Relaxed structures from a DFT study of CH3NHC adsorbed on Ni-terminated δ-Ni2Si(100) (axes b < a < c)

They can include metastable forms and reference structures, such as a clean host or a free molecule. Learned potentials proposed many of the starting structures, and made any amorphous part.

A slab (C2H4NNi48Si24), relaxed in rev-vdW-DF2 with the first 32 atoms held:
79
Lattice="10.2355 0 0 -0.551 10.2207 0 0 0 22.5" pbc="T T F"
Ni 0.311 1.679 6
Ni 7.85 4.234 6
Ni 5.154 6.789 6
Ni 2.457 9.344 6
Ni 4.737 0.949 6.646
Ni 2.041 3.504 6.646
Ni 9.58 6.059 6.646
Ni 6.883 8.614 6.646
Si 9.008 0.055 6.872
Si 6.311 2.61 6.872
Si 3.615 5.165 6.872
Si 0.918 7.72 6.872
Si 2.542 1.332 7.232
Si -0.155 3.887 7.232
Si 7.384 6.443 7.232
Si 4.687 8.998 7.232
Ni 8.507 2.226 7.459
Ni 5.81 4.782 7.459
Ni 3.114 7.337 7.459
Ni 0.417 9.892 7.459
Ni 6.777 0.401 8.104
Ni 4.081 2.956 8.104
Ni 1.384 5.511 8.104
Ni 8.923 8.067 8.104
Ni 0.762 2.154 8.508
Ni 8.3 4.709 8.508
Ni 5.604 7.264 8.508
Ni 2.907 9.819 8.508
Ni 9.268 0.329 9.154
Ni 6.571 2.884 9.154
Ni 3.874 5.439 9.154
Ni 1.178 7.994 9.154
Si 4.994 1.228 9.341
Si 2.3 3.778 9.342
Si 9.841 6.331 9.354
Si 7.15 8.889 9.401
Si 8.735 2.477 9.767
Si 6.033 5.026 9.778
Si 3.343 7.573 9.779
Si 0.659 10.139 9.762
Ni 2.779 1.582 9.944
Ni 0.081 4.132 9.945
Ni 7.617 6.702 9.939
Ni 4.935 9.249 9.915
Ni 4.505 3.408 10.541
Ni 1.814 5.955 10.541
Ni 9.346 8.534 10.54
Ni 7.204 0.833 10.577
Ni 7.869 4.296 11.019
Ni 5.173 6.814 11.044
Ni 2.515 9.375 11.021
Ni 0.355 1.716 11.066
Ni 4.714 0.943 11.578
Ni 2.035 3.493 11.573
Ni 9.567 6.026 11.587
Ni 6.82 8.534 11.69
Si 9.053 0.099 12.036
Ni 8.458 2.265 12.18
Ni 5.771 4.75 12.24
Si 7.388 6.343 12.244
Ni 3.071 7.302 12.245
Si 4.588 8.992 12.191
Ni 0.455 9.83 12.2
Si 2.521 1.332 12.273
Si 6.213 2.548 12.264
Si -0.147 3.866 12.28
Si 3.547 5.098 12.298
Si 0.842 7.607 12.262
Ni 4.029 2.928 12.924
Ni 1.359 5.455 12.928
Ni 8.841 8.001 12.931
Ni 6.697 0.352 12.952
C 7.627 9.351 13.427
N 6.942 9.71 14.611
H 5.748 7.988 14.748
H 7.996 0.174 15.183
C 6.284 8.669 15.42
H 7.027 8.097 15.998
H 5.565 9.149 16.097

A slab (C2H4NNi48Si24), relaxed in rev-vdW-DF2 with the first 32 atoms held:
79
Lattice="10.2355 0 0 -0.551 10.2207 0 0 0 22.5" pbc="T T F"
Ni 0.311 1.679 6
Ni 7.85 4.234 6
Ni 5.154 6.789 6
Ni 2.457 9.344 6
Ni 4.737 0.949 6.646
Ni 2.041 3.504 6.646
Ni 9.58 6.059 6.646
Ni 6.883 8.614 6.646
Si 9.008 0.055 6.872
Si 6.311 2.61 6.872
Si 3.615 5.165 6.872
Si 0.918 7.72 6.872
Si 2.542 1.332 7.232
Si -0.155 3.887 7.232
Si 7.384 6.443 7.232
Si 4.687 8.998 7.232
Ni 8.507 2.226 7.459
Ni 5.81 4.782 7.459
Ni 3.114 7.337 7.459
Ni 0.417 9.892 7.459
Ni 6.777 0.401 8.104
Ni 4.081 2.956 8.104
Ni 1.384 5.511 8.104
Ni 8.923 8.067 8.104
Ni 0.762 2.154 8.508
Ni 8.3 4.709 8.508
Ni 5.604 7.264 8.508
Ni 2.907 9.819 8.508
Ni 9.268 0.329 9.154
Ni 6.571 2.884 9.154
Ni 3.874 5.439 9.154
Ni 1.178 7.994 9.154
Si 9.84 6.326 9.342
Si 7.136 8.889 9.339
Si 4.988 1.228 9.366
Si 2.306 3.766 9.362
Si 0.663 10.151 9.734
Si 8.737 2.476 9.789
Si 6.044 5.026 9.788
Si 3.351 7.581 9.784
Ni 0.081 4.128 9.946
Ni 7.634 6.705 9.931
Ni 4.916 9.246 9.947
Ni 2.774 1.575 9.969
Ni 7.165 0.867 10.523
Ni 4.507 3.404 10.543
Ni 1.836 5.918 10.515
Ni 9.388 8.565 10.558
Ni 7.896 4.31 11.039
Ni 5.219 6.837 11.03
Ni 0.335 1.61 11.083
Ni 2.41 9.361 11.065
Ni 4.689 0.896 11.6
Ni 1.991 3.456 11.595
Ni 9.541 6.072 11.582
Ni 6.896 8.582 11.575
Si 0.906 7.647 12.031
Si 8.925 0.04 12.092
Ni 8.448 2.24 12.201
Ni 5.787 4.757 12.223
Ni 3.126 7.278 12.206
Si 2.495 1.293 12.311
Si 6.21 2.529 12.298
Si -0.184 3.876 12.275
Si 3.541 5.058 12.292
Si 7.371 6.446 12.289
Si 4.683 8.966 12.281
Ni 0.379 9.841 12.534
Ni 6.754 0.356 12.88
Ni 4.027 2.9 12.908
Ni 1.342 5.494 12.863
Ni 8.929 8.1 12.989
C 0.036 8.807 14.044
H 2.464 0.086 15.154
N 0.601 8.675 15.218
H 2.714 8.716 15.299
C 1.852 9.32 15.629
H 0.221 7.976 15.862
H 1.868 9.426 16.721

A slab (C2H4NNi48Si24), relaxed in rev-vdW-DF2 with the first 32 atoms held:
79
Lattice="10.2355 0 0 -0.551 10.2207 0 0 0 22.5" pbc="T T F"
Ni 0.311 1.679 6
Ni 7.85 4.234 6
Ni 5.154 6.789 6
Ni 2.457 9.344 6
Ni 4.737 0.949 6.646
Ni 2.041 3.504 6.646
Ni 9.58 6.059 6.646
Ni 6.883 8.614 6.646
Si 9.008 0.055 6.872
Si 6.311 2.61 6.872
Si 3.615 5.165 6.872
Si 0.918 7.72 6.872
Si 2.542 1.332 7.232
Si -0.155 3.887 7.232
Si 7.384 6.443 7.232
Si 4.687 8.998 7.232
Ni 8.507 2.226 7.459
Ni 5.81 4.782 7.459
Ni 3.114 7.337 7.459
Ni 0.417 9.892 7.459
Ni 6.777 0.401 8.104
Ni 4.081 2.956 8.104
Ni 1.384 5.511 8.104
Ni 8.923 8.067 8.104
Ni 0.762 2.154 8.508
Ni 8.3 4.709 8.508
Ni 5.604 7.264 8.508
Ni 2.907 9.819 8.508
Ni 9.268 0.329 9.154
Ni 6.571 2.884 9.154
Ni 3.874 5.439 9.154
Ni 1.178 7.994 9.154
Si 9.836 6.337 9.339
Si 7.142 8.888 9.342
Si 4.998 1.22 9.354
Si 2.307 3.779 9.408
Si 8.737 2.462 9.777
Si 6.054 5.03 9.761
Si 3.342 7.589 9.765
Si 0.64 10.137 9.777
Ni 2.775 1.591 9.942
Ni 0.092 4.139 9.922
Ni 7.622 6.692 9.944
Ni 4.923 9.244 9.946
Ni 7.208 0.845 10.541
Ni 4.505 3.424 10.537
Ni 9.347 8.52 10.541
Ni 1.811 5.945 10.576
Ni 0.329 1.703 11.039
Ni 7.909 4.262 11.021
Ni 2.475 9.406 11.02
Ni 5.199 6.827 11.063
Ni 4.727 0.918 11.588
Ni 9.556 6.055 11.576
Ni 6.876 8.602 11.573
Ni 1.968 3.416 11.704
Si 3.664 5.208 12.026
Si 2.549 1.232 12.249
Ni 8.468 2.19 12.246
Si 9.976 3.885 12.203
Ni 5.851 4.72 12.197
Ni 3.066 7.373 12.178
Ni 0.377 9.863 12.241
Si 6.24 2.498 12.262
Si 7.364 6.442 12.274
Si 0.821 7.662 12.257
Si 4.695 8.976 12.282
Si 8.388 10.205 12.296
Ni 6.753 0.344 12.928
Ni 4.006 2.898 12.925
Ni 1.295 5.466 12.949
Ni 8.873 8.038 12.923
C 2.766 4.237 13.405
N 2.096 4.587 14.597
H 1.539 3.822 14.99
H 3.293 6.222 15.139
C 2.807 5.368 15.627
H 3.57 4.751 16.128
H 2.076 5.733 16.359

A slab (C2H4NNi48Si24), relaxed in rev-vdW-DF2 with the first 32 atoms held:
79
Lattice="10.2355 0 0 -0.551 10.2207 0 0 0 22.5" pbc="T T F"
Ni 0.311 1.679 6
Ni 7.85 4.234 6
Ni 5.154 6.789 6
Ni 2.457 9.344 6
Ni 4.737 0.949 6.646
Ni 2.041 3.504 6.646
Ni 9.58 6.059 6.646
Ni 6.883 8.614 6.646
Si 9.008 0.055 6.872
Si 6.311 2.61 6.872
Si 3.615 5.165 6.872
Si 0.918 7.72 6.872
Si 2.542 1.332 7.232
Si -0.155 3.887 7.232
Si 7.384 6.443 7.232
Si 4.687 8.998 7.232
Ni 8.507 2.226 7.459
Ni 5.81 4.782 7.459
Ni 3.114 7.337 7.459
Ni 0.417 9.892 7.459
Ni 6.777 0.401 8.104
Ni 4.081 2.956 8.104
Ni 1.384 5.511 8.104
Ni 8.923 8.067 8.104
Ni 0.762 2.154 8.508
Ni 8.3 4.709 8.508
Ni 5.604 7.264 8.508
Ni 2.907 9.819 8.508
Ni 9.268 0.329 9.154
Ni 6.571 2.884 9.154
Ni 3.874 5.439 9.154
Ni 1.178 7.994 9.154
Si 2.298 3.779 9.349
Si 9.84 6.331 9.349
Si 4.999 1.22 9.353
Si 7.14 8.89 9.353
Si 8.728 2.46 9.78
Si 6.045 5.014 9.788
Si 3.343 7.579 9.782
Si 0.637 10.139 9.788
Ni 2.777 1.581 9.92
Ni 7.619 6.691 9.92
Ni 4.913 9.236 9.931
Ni 0.086 4.141 9.952
Ni 7.17 0.815 10.521
Ni 4.492 3.397 10.538
Ni 1.814 5.965 10.544
Ni 9.341 8.501 10.538
Ni 0.353 1.745 11.048
Ni 7.914 4.279 11.047
Ni 5.201 6.812 11.04
Ni 2.478 9.392 11.039
Ni 4.697 0.924 11.585
Ni 2.011 3.524 11.584
Ni 9.601 6.031 11.584
Ni 6.86 8.573 11.585
Si 2.507 1.341 12.245
Ni 8.419 2.133 12.172
Ni 5.813 4.734 12.218
Si 3.596 5.115 12.208
Si 7.394 6.408 12.245
Ni 3.099 7.321 12.202
Si 0.87 7.699 12.207
Ni 0.369 9.892 12.218
Si 6.213 2.515 12.318
Si 9.981 3.782 12.261
Si 4.667 8.976 12.26
Si 8.367 10.172 12.318
Ni 6.72 0.341 12.909
Ni 4.031 2.935 12.903
Ni 8.905 8.015 12.903
Ni 1.419 5.549 12.961
C 0.334 4.416 13.908
H 8.902 2.61 14.755
N 0.047 4.131 15.154
C 9.312 3.14 15.626
H 0.531 4.653 15.889
H 8.493 3.637 16.167
H 9.804 2.419 16.296

A slab (C2H4NNi48Si24), relaxed in rev-vdW-DF2 with the first 32 atoms held:
79
Lattice="10.2355 0 0 -0.551 10.2207 0 0 0 22.5" pbc="T T F"
Ni 0.311 1.679 6
Ni 7.85 4.234 6
Ni 5.154 6.789 6
Ni 2.457 9.344 6
Ni 4.737 0.949 6.646
Ni 2.041 3.504 6.646
Ni 9.58 6.059 6.646
Ni 6.883 8.614 6.646
Si 9.008 0.055 6.872
Si 6.311 2.61 6.872
Si 3.615 5.165 6.872
Si 0.918 7.72 6.872
Si 2.542 1.332 7.232
Si -0.155 3.887 7.232
Si 7.384 6.443 7.232
Si 4.687 8.998 7.232
Ni 8.507 2.226 7.459
Ni 5.81 4.782 7.459
Ni 3.114 7.337 7.459
Ni 0.417 9.892 7.459
Ni 6.777 0.401 8.104
Ni 4.081 2.956 8.104
Ni 1.384 5.511 8.104
Ni 8.923 8.067 8.104
Ni 0.762 2.154 8.508
Ni 8.3 4.709 8.508
Ni 5.604 7.264 8.508
Ni 2.907 9.819 8.508
Ni 9.268 0.329 9.154
Ni 6.571 2.884 9.154
Ni 3.874 5.439 9.154
Ni 1.178 7.994 9.154
Si 4.999 1.216 9.341
Si 2.293 3.779 9.341
Si 9.829 6.339 9.366
Si 7.149 8.876 9.364
Si 6.056 5.041 9.735
Si 8.744 2.47 9.784
Si 3.343 7.587 9.787
Si 0.651 10.137 9.788
Ni 2.792 1.594 9.931
Ni 0.074 4.136 9.947
Ni 4.924 9.238 9.946
Ni 7.616 6.685 9.972
Ni 7.228 0.807 10.515
Ni 1.772 5.977 10.523
Ni 9.349 8.515 10.544
Ni 4.545 3.453 10.557
Ni 0.378 1.726 11.03
Ni 2.502 9.419 11.04
Ni 7.804 4.249 11.068
Ni 5.177 6.729 11.078
Ni 4.702 0.96 11.578
Ni 2.053 3.469 11.578
Ni 9.532 6.007 11.599
Ni 6.834 8.566 11.598
Si 6.3 2.537 12.04
Si 3.528 5.15 12.087
Ni 8.52 2.165 12.202
Ni 3.057 7.35 12.202
Ni 0.394 9.868 12.225
Si 2.532 1.333 12.289
Si -0.162 3.856 12.281
Si 7.34 6.403 12.317
Si 0.819 7.64 12.295
Si 4.66 8.987 12.276
Si 8.383 10.167 12.295
Ni 5.766 4.74 12.523
Ni 6.735 0.385 12.866
Ni 1.359 5.466 12.88
Ni 8.872 8.01 12.91
Ni 4.093 2.986 12.983
C 5.396 3.745 14.05
N 5.92 3.656 15.245
H 6.731 4.24 15.472
H 4.575 2.223 15.93
H 6.287 1.883 16.334
C 5.522 2.671 16.253
H 5.395 3.16 17.228
